Relaxed surfaces of RbGaSe2 (I4/mcm)

Miller indices refer to the conventional cell with roughly a = 8.3 Å, c = 6.7 Å. A slab's termination, or an adsorbate's site, needn't be the most stable one. Unless it was free, the lattice is the bulk crystal's, which may come from another functional.

A (110) slab (6 Ga, 6 Rb and 12 Se atoms), relaxed in r2SCAN:
24
Lattice="6.5939 0 0 3.297 5.874 0 0 0 33.522" pbc="T T F"
Rb 1.648 0 8.273
Se 6.594 2.937 9.061
Se 3.291 1.142 10.898
Ga 4.948 2.918 10.887
Ga 8.24 2.956 10.887
Se 3.303 4.732 10.898
Se 6.594 2.937 12.686
Rb 1.648 0 13.823
Rb 4.945 0 13.824
Se 3.297 2.937 14.955
Se 6.593 1.131 16.761
Ga 1.648 2.937 16.761
Ga 4.946 2.937 16.761
Se 6.594 4.743 16.761
Se 3.297 2.937 18.567
Rb 1.648 0 19.699
Rb 4.945 0 19.698
Se 6.594 2.937 20.836
Se 3.291 1.142 22.624
Ga 4.948 2.918 22.635
Ga 8.24 2.956 22.635
Se 3.303 4.732 22.624
Se 6.594 2.937 24.461
Rb 1.648 0 25.249

A (110) slab (6 Ga, 6 Rb and 12 Se atoms), relaxed in r2SCAN with the first 11 atoms held:
24
Lattice="6.5939 0 0 3.297 5.874 0 0 0 32.3911" pbc="T T F"
Se 6.594 2.937 12.693
Rb 1.648 0 13.824
Rb 4.945 0 13.824
Se 3.297 2.937 14.955
Se 6.594 1.131 16.761
Ga 1.648 2.937 16.761
Ga 4.945 2.937 16.761
Se 6.594 4.743 16.761
Se 3.297 2.937 18.567
Rb 1.648 0 19.698
Rb 4.945 0 19.698
Rb 1.648 0 8.122
Rb 4.945 0 8.122
Se 6.594 2.937 8.994
Se 3.297 1.129 10.845
Se 3.297 4.745 10.845
Ga 4.96 2.937 10.901
Ga 8.228 2.937 10.901
Se 6.594 2.937 20.658
Se 3.297 1.155 22.529
Ga 4.958 2.937 22.533
Ga 8.23 2.937 22.533
Se 3.297 4.719 22.529
Se 6.594 2.937 24.28

A (301) slab (10 Ga, 10 Rb and 20 Se atoms), relaxed in r2SCAN:
40
Lattice="8.3071 0 0 4.1535 10.7276 0 0 0 28.4673" pbc="T T F"
Rb 3.867 6.546 7.617
Se 5.474 0.671 7.91
Se 9.114 7.236 8.65
Ga 8.777 9.441 8.91
Se 2.906 3.63 9.205
Rb 8.393 1.012 9.679
Ga 4.228 1.678 9.751
Se 7.183 10.378 10.403
Se 5.436 6.623 10.553
Rb 8.35 4.503 10.919
Ga 4.162 4.622 11.081
Se 5.516 2.644 11.558
Se 11.134 9.597 11.843
Rb 8.297 7.574 12.267
Ga 4.132 7.615 12.357
Se 2.844 5.596 12.877
Se 1.26 1.895 13.015
Ga 4.133 10.631 13.636
Rb 8.328 10.621 13.663
Se 5.421 8.627 14.17
Se 7.04 4.964 14.297
Rb 4.132 2.97 14.804
Ga 8.328 2.96 14.832
Se 7.047 0.968 15.452
Se 9.617 7.995 15.59
Ga 8.329 5.976 16.111
Rb 4.164 6.017 16.2
Se 9.634 3.994 16.624
Se 2.791 0.219 16.91
Ga 8.298 8.969 17.387
Rb 4.11 9.088 17.549
Se 7.024 6.968 17.914
Se 5.278 3.213 18.064
Ga 4.079 1.186 18.716
Rb 8.222 1.851 18.788
Se 9.555 9.961 19.262
Ga 3.684 4.15 19.557
Se 3.347 6.355 19.818
Se 2.833 2.192 20.557
Rb 8.594 7.045 20.85

A (100) slab (6 Ga, 6 Rb and 12 Se atoms), relaxed in r2SCAN:
24
Lattice="6.5939 0 0 0 8.3071 0 0 0 26.7614" pbc="T T F"
Se 0 2.857 7.955
Se 3.297 5.45 7.955
Ga 1.648 4.154 9.183
Ga 4.945 4.154 9.183
Rb 1.648 0 9.314
Rb 4.945 0 9.314
Se 3.297 2.854 10.473
Se 0 5.453 10.473
Se 0 1.283 12.111
Se 3.297 7.025 12.111
Ga 1.648 0 13.381
Ga 4.945 0 13.381
Rb 1.648 4.154 13.381
Rb 4.945 4.154 13.381
Se 3.297 1.283 14.65
Se 0 7.025 14.65
Se 0 2.854 16.288
Se 3.297 5.453 16.288
Rb 1.648 0 17.448
Rb 4.945 0 17.448
Ga 1.648 4.154 17.578
Ga 4.945 4.154 17.578
Se 3.297 2.857 18.806
Se 0 5.45 18.806

A (201) slab (12 Ga, 12 Rb and 24 Se atoms), relaxed in r2SCAN:
48
Lattice="8.3071 0 0 0 15.5861 0 0 0 25.0901" pbc="T T F"
Rb 0.366 3.661 7.034
Rb 3.788 11.454 7.034
Se 3.558 3.347 7.813
Se 0.595 11.14 7.813
Se 1.2 6.948 7.958
Se 2.954 14.741 7.958
Ga 3.887 1.25 8.541
Ga 0.267 9.043 8.541
Rb 4.179 6.672 9.636
Rb 8.282 14.465 9.636
Se 6.989 4.305 9.794
Se 5.471 12.098 9.794
Ga 0.001 6.305 10.029
Ga 4.152 14.098 10.029
Se 5.386 0.603 10.255
Se 7.074 8.396 10.255
Se 1.288 1.545 11.438
Se 2.866 9.338 11.438
Rb 4.141 3.658 11.537
Rb 0.013 11.451 11.537
Ga 0.006 3.59 11.714
Ga 4.148 11.383 11.714
Se 1.328 5.643 11.931
Se 2.826 13.436 11.931
Se 5.481 6.578 13.16
Se 6.979 14.371 13.16
Ga 8.301 0.838 13.377
Ga 4.159 8.631 13.377
Rb 4.166 0.77 13.553
Rb 8.295 8.563 13.553
Se 7.019 2.883 13.652
Se 5.441 10.676 13.652
Se 2.921 3.824 14.836
Se 1.233 11.617 14.836
Ga 4.155 5.915 15.061
Ga 8.306 13.708 15.061
Se 1.318 0.123 15.296
Se 2.836 7.916 15.296
Rb 0.026 5.548 15.455
Rb 4.128 13.341 15.455
Ga 4.42 3.177 16.549
Ga 8.04 10.97 16.549
Se 5.353 5.273 17.132
Se 7.107 13.066 17.132
Se 4.749 1.081 17.277
Se 7.712 8.874 17.277
Rb 7.941 0.767 18.056
Rb 4.519 8.56 18.056
